Relaxed crystal structures

HgThMoSe6 (P-62c), relaxed in r2SCAN+rVV10:
{"group": "P-62c", "cell": {"a": 8.199, "c": 6.929}, "sites": [["Hg", "2c", "1/3", "2/3", 0.25], ["Th", "2d", "2/3", "1/3", 0.25], ["Mo", "2a", 0, 0, 0], ["Se", "6g", 0.4432, 0, 0], ["Se", "6h", 0.2273, 0.2275, 0.25]]}

HgThMoSe6 (Pc), relaxed in r2SCAN+rVV10:
{"group": "Pc", "cell": {"a": 24.787, "b": 6.359, "c": 5.763, "beta": 92.69}, "sites": [["Mo", "2a", 0, 0.125, 0], ["Mo", "2a", -0.0004, 0.6244, 0.0012], ["Se", "2a", 0.0675, 0.1264, 0.3449], ["Se", "2a", 0.0674, 0.6252, 0.3447], ["Se", "2a", 0.9324, 0.1246, 0.3165], ["Se", "2a", 0.9318, 0.6252, 0.3184], ["Se", "2a", 0.2054, 0.4997, 0.6162], ["Se", "2a", 0.2053, 0.9997, 0.616], ["Th", "2a", 0.2889, 0.7503, -0.117], ["Se", "2a", 0.3283, 0.249, -0.1091], ["Se", "2a", 0.4125, 0.7491, -0.092], ["Th", "2a", 0.4519, 0.2492, -0.084], ["Se", "2a", 0.5355, 0, 0.1829], ["Se", "2a", 0.5356, 0.5, 0.1829], ["Se", "2a", 0.6733, 0.1807, -0.0395], ["Hg", "2a", 0.6801, 0.5005, 0.2112], ["Hg", "2a", 0.7879, 0.0028, 0.2266], ["Se", "2a", 0.7956, 0.6805, -0.0175]]}

HgThMoSe6 (P1), relaxed in r2SCAN+rVV10:
{"group": "P1", "cell": {"a": 5.708, "b": 12.976, "c": 26.463, "alpha": 95.84, "beta": 93.66, "gamma": 89.99}, "sites": [["Mo", "1a", 0, 0, 0], ["Mo", "1a", 0.002, 0.2503, -0.0002], ["Mo", "1a", 0.0005, 0.5, -0.0015], ["Mo", "1a", -0.0001, 0.7501, -0.001], ["Mo", "1a", 0.5005, 0.1257, 0.0004], ["Mo", "1a", 0.502, 0.3751, -0.0007], ["Mo", "1a", 0.5017, 0.6248, -0.0012], ["Mo", "1a", 0.5006, 0.875, 0], ["Se", "1a", 0.3518, 0.013, 0.0639], ["Se", "1a", 0.3528, 0.2649, 0.0635], ["Se", "1a", 0.3511, 0.5135, 0.0619], ["Se", "1a", 0.3509, 0.7618, 0.0625], ["Se", "1a", 0.8526, 0.1386, 0.0634], ["Se", "1a", 0.8529, 0.3891, 0.0629], ["Se", "1a", 0.8524, 0.6379, 0.0626], ["Se", "1a", 0.8518, 0.8876, 0.0632], ["Se", "1a", 0.3147, -0.0125, 0.9369], ["Se", "1a", 0.3156, 0.2368, 0.9361], ["Se", "1a", 0.3157, 0.4864, 0.9351], ["Se", "1a", 0.315, 0.7371, 0.9357], ["Se", "1a", 0.8135, 0.1122, 0.9371], ["Se", "1a", 0.8148, 0.3607, 0.9355], ["Se", "1a", 0.8144, 0.6123, 0.9351], ["Se", "1a", 0.8116, 0.8628, 0.936], ["Th", "1a", -0.0621, 0.2236, 0.3694], ["Th", "1a", -0.0573, 0.5566, 0.3743], ["Th", "1a", -0.0604, 0.8881, 0.371], ["Th", "1a", 0.4041, 0.0317, 0.2551], ["Th", "1a", 0.4043, 0.3666, 0.2562], ["Th", "1a", 0.4053, 0.6983, 0.2571], ["Se", "1a", 0.428, 0.2151, 0.334], ["Se", "1a", 0.4313, 0.5484, 0.3364], ["Se", "1a", 0.4289, 0.8823, 0.335], ["Se", "1a", -0.0851, 0.0384, 0.2914], ["Se", "1a", -0.0858, 0.3768, 0.2926], ["Se", "1a", -0.0846, 0.704, 0.2935], ["Se", "1a", 0.1632, 0.0708, 0.4326], ["Se", "1a", 0.1825, 0.3976, 0.4319], ["Se", "1a", 0.18, 0.7383, 0.4335], ["Se", "1a", 0.7473, 0.0698, 0.4326], ["Se", "1a", 0.7718, 0.4013, 0.4414], ["Se", "1a", 0.7682, 0.7382, 0.4409], ["Se", "1a", 0.177, 0.1868, 0.192], ["Se", "1a", 0.1775, 0.52, 0.1924], ["Se", "1a", 0.1776, 0.8502, 0.1923], ["Se", "1a", 0.5916, 0.1865, 0.1916], ["Se", "1a", 0.5928, 0.5196, 0.1922], ["Se", "1a", 0.5926, 0.8505, 0.192], ["Th", "1a", -0.0934, 0.939, 0.7289], ["Th", "1a", 0.3771, 0.1006, 0.6339], ["Se", "1a", 0.3975, 0.9272, 0.6957], ["Se", "1a", -0.1112, 0.1137, 0.6679], ["Se", "1a", -0.0552, 0.7841, 0.6367], ["Se", "1a", 0.4732, 0.2585, 0.7251], ["Se", "1a", 0.4862, 0.6295, 0.7201], ["Se", "1a", -0.0409, 0.4123, 0.6373], ["Se", "1a", -0.1068, 0.4673, 0.8126], ["Se", "1a", 0.3157, 0.5805, 0.546], ["Se", "1a", 0.0499, 0.8006, 0.8084], ["Se", "1a", 0.4637, 0.2432, 0.5554], ["Se", "1a", 0.0564, 0.1013, 0.8148], ["Se", "1a", 0.6516, 0.0749, 0.8024], ["Se", "1a", 0.4757, 0.943, 0.5456], ["Se", "1a", 0.0788, 0.9675, 0.5599], ["Hg", "1a", 0.6465, 0.4407, 0.7106], ["Hg", "1a", 0.1281, 0.6005, 0.6472], ["Hg", "1a", 0.1351, 0.3277, 0.7712], ["Hg", "1a", 0.5786, 0.7213, 0.5881], ["Hg", "1a", 0.1625, 0.5947, 0.7782], ["Hg", "1a", 0.6013, 0.4508, 0.5796], ["Hg", "1a", 0.428, 0.9076, 0.8211], ["Hg", "1a", 0.8444, 0.1409, 0.5489]]}

HgThMoSe6 (P1), relaxed in r2SCAN+rVV10:
{"group": "P1", "cell": {"a": 8.662, "b": 8.702, "c": 26.484, "alpha": 91.32, "beta": 89.9, "gamma": 80.11}, "sites": [["Mo", "1a", 0, 0, 0], ["Mo", "1a", 0.3749, 0.8747, 0.0001], ["Mo", "1a", 0.7498, 0.7488, -0.0003], ["Mo", "1a", 0.1257, 0.6237, 0.0008], ["Mo", "1a", 0.5009, 0.4987, 0], ["Mo", "1a", 0.8763, 0.3737, -0.0004], ["Mo", "1a", 0.2509, 0.2502, 0.0005], ["Mo", "1a", 0.6255, 0.1248, -0.0003], ["Se", "1a", 0.2065, 0.0468, 0.0634], ["Se", "1a", 0.5819, 0.9226, 0.0626], ["Se", "1a", 0.9547, 0.798, 0.0627], ["Se", "1a", 0.3328, 0.6715, 0.0632], ["Se", "1a", 0.7082, 0.5449, 0.0623], ["Se", "1a", 0.0813, 0.4213, 0.0636], ["Se", "1a", 0.4579, 0.2965, 0.0633], ["Se", "1a", 0.8315, 0.172, 0.063], ["Se", "1a", 0.2086, 0.0395, 0.9376], ["Se", "1a", 0.583, 0.9125, 0.9369], ["Se", "1a", 0.9608, 0.7858, 0.9377], ["Se", "1a", 0.3334, 0.6621, 0.9375], ["Se", "1a", 0.7089, 0.5368, 0.9365], ["Se", "1a", 0.0853, 0.413, 0.9371], ["Se", "1a", 0.4585, 0.2878, 0.9368], ["Se", "1a", 0.8343, 0.1623, 0.9365], ["Th", "1a", 1.0352, 0.0009, 0.3959], ["Th", "1a", 0.535, 0.001, 0.395], ["Th", "1a", 0.3297, 0.7704, 0.2523], ["Th", "1a", 0.8296, 0.7687, 0.2517], ["Se", "1a", 0.2727, 0.0641, 0.3203], ["Se", "1a", 0.7769, 0.0618, 0.3203], ["Se", "1a", 0.3213, 0.8026, 0.4379], ["Se", "1a", 0.8197, 0.803, 0.4382], ["Se", "1a", 0.2747, 0.062, 0.4706], ["Se", "1a", 0.7718, 0.0628, 0.4705], ["Se", "1a", 0.97, 0.3492, 0.4165], ["Se", "1a", 0.4693, 0.3488, 0.416], ["Se", "1a", 0.0888, 0.7081, 0.3271], ["Se", "1a", 0.5901, 0.7065, 0.3268], ["Se", "1a", 1.0452, -0.0397, 0.2044], ["Se", "1a", 0.5437, -0.0297, 0.209], ["Se", "1a", 0.0958, 0.6924, 0.18], ["Se", "1a", 0.5911, 0.7094, 0.1776], ["Se", "1a", 0.3931, 0.4196, 0.2301], ["Se", "1a", 0.8901, 0.4176, 0.2291], ["Hg", "1a", 0.2059, 0.4591, 0.3791], ["Hg", "1a", 0.7064, 0.4584, 0.3797], ["Hg", "1a", 0.1542, 0.3111, 0.2664], ["Hg", "1a", 0.655, 0.3079, 0.2677], ["Th", "1a", 0.3896, 0.585, 0.6048], ["Th", "1a", 0.8894, 0.5852, 0.6039], ["Th", "1a", 0.095, 0.8175, 0.748], ["Th", "1a", 0.595, 0.8156, 0.7476], ["Se", "1a", 0.1477, 0.5242, 0.6794], ["Se", "1a", 0.6519, 0.522, 0.6795], ["Se", "1a", 0.1049, 0.7831, 0.5616], ["Se", "1a", 0.6032, 0.7834, 0.5618], ["Se", "1a", 0.1527, 0.5234, 0.5293], ["Se", "1a", 0.65, 0.524, 0.5292], ["Se", "1a", 0.4552, 0.2372, 0.5838], ["Se", "1a", 0.9546, 0.2369, 0.5833], ["Se", "1a", 0.3347, 0.8795, 0.673], ["Se", "1a", 0.8356, 0.878, 0.6727], ["Se", "1a", 0.3808, 0.6157, 0.7907], ["Se", "1a", 0.8796, 0.6257, 0.7954], ["Se", "1a", 0.3333, 0.8765, 0.8221], ["Se", "1a", 0.8292, 0.8935, 0.8198], ["Se", "1a", 1.0345, 0.1685, 0.7706], ["Se", "1a", 0.5316, 0.1663, 0.7697], ["Hg", "1a", 0.2181, 0.1275, 0.6202], ["Hg", "1a", 0.7187, 0.1271, 0.6207], ["Hg", "1a", 0.2697, 0.2782, 0.732], ["Hg", "1a", 0.7703, 0.2749, 0.7334]]}

HgThSe4 (C2/m), relaxed in r2SCAN+rVV10:
{"group": "C2/m", "cell": {"a": 16.574, "b": 4.317, "c": 9.722, "beta": 101.26}, "sites": [["Hg", "4i", 0.0492, 0, 0.1644], ["Th", "4i", 0.3247, 0, 0.2063], ["Se", "4i", 0.1245, 0, 0.5856], ["Se", "4i", 0.1593, 0, 0.0006], ["Se", "4i", 0.268, 0, 0.6762], ["Se", "4i", 0.4899, 0, 0.7243]]}

HgThMoSe6 (P-4), relaxed in r2SCAN+rVV10:
{"group": "P-4", "cell": {"a": 5.704, "c": 8.168}, "sites": [["Th", "1a", 0, 0, 0], ["Mo", "1b", 0, 0, 0.5], ["Hg", "1d", 0.5, 0.5, 0.5], ["Se", "2g", 0, 0.5, 0.0432], ["Se", "4h", 0.2726, 0.1701, 0.3242]]}

HgThMoSe6 (P1), relaxed in r2SCAN+rVV10:
{"group": "P1", "cell": {"a": 5.774, "b": 12.925, "c": 26.669, "alpha": 78.22, "beta": 87.48, "gamma": 90.02}, "sites": [["Mo", "1a", 0, 0, 0], ["Mo", "1a", 0.0002, 0.2504, 0.0005], ["Mo", "1a", -0.002, 0.5001, 0.0006], ["Mo", "1a", 0, 0.7501, 0.0002], ["Mo", "1a", 0.4994, 0.1253, 0.0001], ["Mo", "1a", 0.499, 0.3747, 0.0008], ["Mo", "1a", 0.501, 0.6252, -0.0002], ["Mo", "1a", 0.5017, 0.8754, -0.0004], ["Se", "1a", 0.3189, -0.0274, 0.0635], ["Se", "1a", 0.3183, 0.2224, 0.0647], ["Se", "1a", 0.3179, 0.4742, 0.0641], ["Se", "1a", 0.3199, 0.7239, 0.0631], ["Se", "1a", 0.8181, 0.0981, 0.0638], ["Se", "1a", 0.8176, 0.3479, 0.0644], ["Se", "1a", 0.8177, 0.5985, 0.0644], ["Se", "1a", 0.8185, 0.8484, 0.0641], ["Se", "1a", 0.344, 0.0273, 0.936], ["Se", "1a", 0.3437, 0.2776, 0.9366], ["Se", "1a", 0.3415, 0.526, 0.9368], ["Se", "1a", 0.3449, 0.7769, 0.9359], ["Se", "1a", 0.8453, 0.1529, 0.9364], ["Se", "1a", 0.8425, 0.4017, 0.9369], ["Se", "1a", 0.8462, 0.6523, 0.9364], ["Se", "1a", 0.8465, 0.9016, 0.9361], ["Th", "1a", 0.7465, 0.2533, 0.3735], ["Th", "1a", 0.7473, 0.5867, 0.3745], ["Th", "1a", 0.7515, 0.9197, 0.3724], ["Th", "1a", 0.2715, 0.1354, 0.2581], ["Th", "1a", 0.2719, 0.4683, 0.2591], ["Th", "1a", 0.2734, 0.8012, 0.2585], ["Se", "1a", 0.2548, 0.268, 0.3384], ["Se", "1a", 0.2547, 0.6012, 0.3388], ["Se", "1a", 0.2576, 0.9351, 0.3376], ["Se", "1a", 0.7638, 0.1214, 0.2933], ["Se", "1a", 0.7648, 0.4539, 0.2945], ["Se", "1a", 0.7671, 0.7852, 0.2935], ["Se", "1a", -0.0501, 0.062, 0.4348], ["Se", "1a", -0.0619, 0.3913, 0.4404], ["Se", "1a", -0.0718, 0.7259, 0.4411], ["Se", "1a", 0.5389, 0.0561, 0.4388], ["Se", "1a", 0.5279, 0.3917, 0.4393], ["Se", "1a", 0.5202, 0.7291, 0.435], ["Se", "1a", 0.0796, 0.33, 0.1938], ["Se", "1a", 0.082, 0.6619, 0.1937], ["Se", "1a", 0.0805, 0.9948, 0.1936], ["Se", "1a", 0.4897, 0.3297, 0.1938], ["Se", "1a", 0.4924, 0.6613, 0.1943], ["Se", "1a", 0.4907, 0.9957, 0.1936], ["Th", "1a", 0.1791, 0.9464, 0.6727], ["Th", "1a", 0.6754, 0.1928, 0.7049], ["Se", "1a", 0.6754, 0.969, 0.6882], ["Se", "1a", 0.1781, 0.169, 0.6907], ["Se", "1a", 0.2426, 0.7057, 0.6798], ["Se", "1a", 0.7341, 0.4345, 0.6945], ["Se", "1a", 0.107, 0.8871, 0.7843], ["Se", "1a", 0.305, 0.0818, 0.5678], ["Se", "1a", 0.7553, 0.0586, 0.8106], ["Se", "1a", 0.0843, 0.9273, 0.5634], ["Se", "1a", 0.5338, 0.2134, 0.814], ["Se", "1a", 0.5913, 0.7516, 0.5712], ["Se", "1a", 1.0371, 0.3877, 0.8052], ["Se", "1a", 0.2059, 0.5468, 0.5518], ["Se", "1a", 0.6463, 0.5906, 0.8199], ["Se", "1a", -0.3382, 0.2463, 0.5933], ["Hg", "1a", 0.3987, 0.7499, 0.8056], ["Hg", "1a", -0.3519, -0.0452, 0.5739], ["Hg", "1a", 1.1028, 0.1827, 0.8062], ["Hg", "1a", -0.0338, 0.6839, 0.6072], ["Hg", "1a", 0.9376, 0.6601, 0.7498], ["Hg", "1a", -0.0455, 0.3867, 0.5709], ["Hg", "1a", 0.4217, 0.4548, 0.766], ["Hg", "1a", 0.4665, 0.4806, 0.6229]]}

HgThMoSe6 (P1), relaxed in r2SCAN+rVV10:
{"group": "P1", "cell": {"a": 8.624, "b": 8.667, "c": 26.897, "alpha": 95.85, "beta": 89.71, "gamma": 80.53}, "sites": [["Mo", "1a", 0, 0, 0], ["Mo", "1a", 0.3749, 0.875, 0.0001], ["Mo", "1a", 0.7499, 0.7491, -0.0003], ["Mo", "1a", 0.1258, 0.6242, 0.0008], ["Mo", "1a", 0.5007, 0.4991, -0.0001], ["Mo", "1a", 0.8764, 0.3737, -0.0005], ["Mo", "1a", 0.2507, 0.2505, 0.0005], ["Mo", "1a", 0.6255, 0.1249, -0.0003], ["Se", "1a", 0.2034, 0.0627, 0.063], ["Se", "1a", 0.5789, 0.9386, 0.0622], ["Se", "1a", 0.9518, 0.8138, 0.0623], ["Se", "1a", 0.3299, 0.6874, 0.0626], ["Se", "1a", 0.7053, 0.5602, 0.0617], ["Se", "1a", 0.0781, 0.4373, 0.0631], ["Se", "1a", 0.4549, 0.3126, 0.0628], ["Se", "1a", 0.8285, 0.1878, 0.0625], ["Se", "1a", 0.212, 0.0238, 0.9381], ["Se", "1a", 0.5863, 0.8965, 0.9375], ["Se", "1a", 0.9645, 0.7698, 0.9382], ["Se", "1a", 0.3368, 0.6465, 0.9378], ["Se", "1a", 0.7125, 0.5209, 0.9369], ["Se", "1a", 0.0889, 0.3971, 0.9375], ["Se", "1a", 0.4618, 0.2718, 0.9373], ["Se", "1a", 0.8378, 0.1461, 0.9369], ["Th", "1a", 0.0309, 0.0336, 0.3914], ["Th", "1a", 0.5257, 0.0314, 0.3901], ["Th", "1a", 0.3226, 0.8195, 0.2504], ["Th", "1a", 0.8254, 0.8221, 0.2513], ["Se", "1a", 0.2657, 0.1074, 0.3214], ["Se", "1a", 0.7661, 0.1147, 0.3227], ["Se", "1a", 0.31, 0.8432, 0.4355], ["Se", "1a", 0.8096, 0.846, 0.4352], ["Se", "1a", 0.2658, 0.1131, 0.4668], ["Se", "1a", 0.7593, 0.1144, 0.468], ["Se", "1a", 0.9925, 0.4114, 0.4062], ["Se", "1a", 0.4213, 0.412, 0.4117], ["Se", "1a", 0.0854, 0.7444, 0.3205], ["Se", "1a", 0.5876, 0.7351, 0.3194], ["Se", "1a", 0.0428, 1.007, 0.2044], ["Se", "1a", 0.5407, 1.0151, 0.2101], ["Se", "1a", 0.089, 0.7347, 0.1772], ["Se", "1a", 0.5902, 0.7512, 0.1738], ["Se", "1a", 0.3575, 0.4436, 0.2285], ["Se", "1a", 0.9279, 0.4397, 0.2228], ["Hg", "1a", 0.7006, 0.4474, 0.4115], ["Hg", "1a", 0.6479, 0.4125, 0.2249], ["Hg", "1a", 0.3797, 0.4349, 0.3212], ["Hg", "1a", 0.967, 0.4108, 0.3135], ["Th", "1a", 0.3962, 0.5539, 0.6081], ["Th", "1a", 0.9014, 0.557, 0.6088], ["Th", "1a", 0.1047, 0.7697, 0.7489], ["Th", "1a", 0.6021, 0.7652, 0.7478], ["Se", "1a", 0.1595, 0.4815, 0.6779], ["Se", "1a", 0.663, 0.4726, 0.6765], ["Se", "1a", 0.1183, 0.7448, 0.5636], ["Se", "1a", 0.6164, 0.742, 0.5641], ["Se", "1a", 0.1623, 0.4749, 0.5324], ["Se", "1a", 0.6668, 0.4737, 0.5312], ["Se", "1a", 0.4345, 0.1769, 0.5926], ["Se", "1a", 1.006, 0.1756, 0.5873], ["Se", "1a", 0.3415, 0.8442, 0.6789], ["Se", "1a", 0.8399, 0.8518, 0.6796], ["Se", "1a", 0.3854, 0.5723, 0.7905], ["Se", "1a", 0.8859, 0.5823, 0.7938], ["Se", "1a", 0.3413, 0.8389, 0.824], ["Se", "1a", 0.8342, 0.8527, 0.8235], ["Se", "1a", 0.0683, 0.1477, 0.7708], ["Se", "1a", 0.4985, 0.1452, 0.7758], ["Hg", "1a", 0.7265, 0.1408, 0.5876], ["Hg", "1a", 0.7773, 0.1787, 0.7732], ["Hg", "1a", 0.0473, 0.1545, 0.678], ["Hg", "1a", 0.4585, 0.1754, 0.6852]]}

HgThSe4 (P-1), relaxed in r2SCAN+rVV10:
{"group": "P-1", "cell": {"a": 8.523, "b": 8.471, "c": 10.109, "alpha": 105.2, "beta": 90.1, "gamma": 75.14}, "sites": [["Th", "2i", 0.3385, 0.1542, 0.1995], ["Th", "2i", 0.8365, 0.1459, 0.1959], ["Se", "2i", 0.579, 0.1829, 0.0025], ["Se", "2i", 0.0745, 0.1976, 0.0069], ["Se", "2i", 0.6292, -0.0234, 0.323], ["Se", "2i", 0.1335, -0.0186, 0.3248], ["Se", "2i", 0.5587, 0.2766, 0.4068], ["Se", "2i", 0.0513, 0.2819, 0.4098], ["Se", "2i", 0.2728, 0.5559, 0.256], ["Se", "2i", 0.6979, 0.5484, 0.2533], ["Hg", "2i", -0.0257, 0.5931, 0.2605], ["Hg", "2i", 0.7081, 0.4971, -0.0012]]}

Hg4ThSe7 (C2), relaxed in r2SCAN+rVV10:
{"group": "C2", "cell": {"a": 18.335, "b": 5.96, "c": 13.072, "beta": 94.07}, "sites": [["Hg", "4c", 0.065, 0, 0.2791], ["Hg", "4c", 0.0785, 0.5143, 0.7698], ["Hg", "4c", 0.1426, 0.9765, 0.6454], ["Hg", "4c", 0.1618, 0.4886, 0.3794], ["Th", "4c", 0.2416, 0.3095, 0.1187], ["Se", "4c", 0.0494, 0.2771, 0.6173], ["Se", "4c", 0.075, 0.7639, 0.4371], ["Se", "4c", 0.0795, 0.1679, 0.1051], ["Se", "4c", 0.1001, 0.8622, 0.8683], ["Se", "4c", 0.1071, 0.5466, 0.1419], ["Se", "4c", 0.2288, 0.313, 0.8979], ["Se", "4c", 0.2466, 0.6909, 0.651]]}

HgThMoSe6 (P21), relaxed in r2SCAN+rVV10:
{"group": "P2_1", "cell": {"a": 6.861, "b": 5.592, "c": 24.004, "beta": 96.5}, "sites": [["Hg", "2a", 0.0298, 0, 0.2888], ["Hg", "2a", 0.4717, 0.5549, 0.727], ["Th", "2a", 0.1361, 0.5342, 0.9345], ["Th", "2a", 0.3934, 0.5358, 0.1095], ["Mo", "2a", 0.1242, 0.1132, 0.4994], ["Mo", "2a", 0.3748, 0.6149, 0.5007], ["Se", "2a", 0.0007, 0.0351, 0.9526], ["Se", "2a", 0.099, 0.4532, 0.4312], ["Se", "2a", 0.1527, 0.4473, 0.5693], ["Se", "2a", 0.195, 0.824, 0.6905], ["Se", "2a", 0.2497, 0.0348, 0.1267], ["Se", "2a", 0.2506, 0.4086, 0.2176], ["Se", "2a", 0.2599, 0.7905, 0.8408], ["Se", "2a", 0.2595, 0.2857, 0.8343], ["Se", "2a", 0.3052, 0.6984, 0.2922], ["Se", "2a", 0.3477, 0.9511, 0.4305], ["Se", "2a", 0.4034, 0.9545, 0.5687], ["Se", "2a", 0.4994, 0.2861, 0.9998]]}
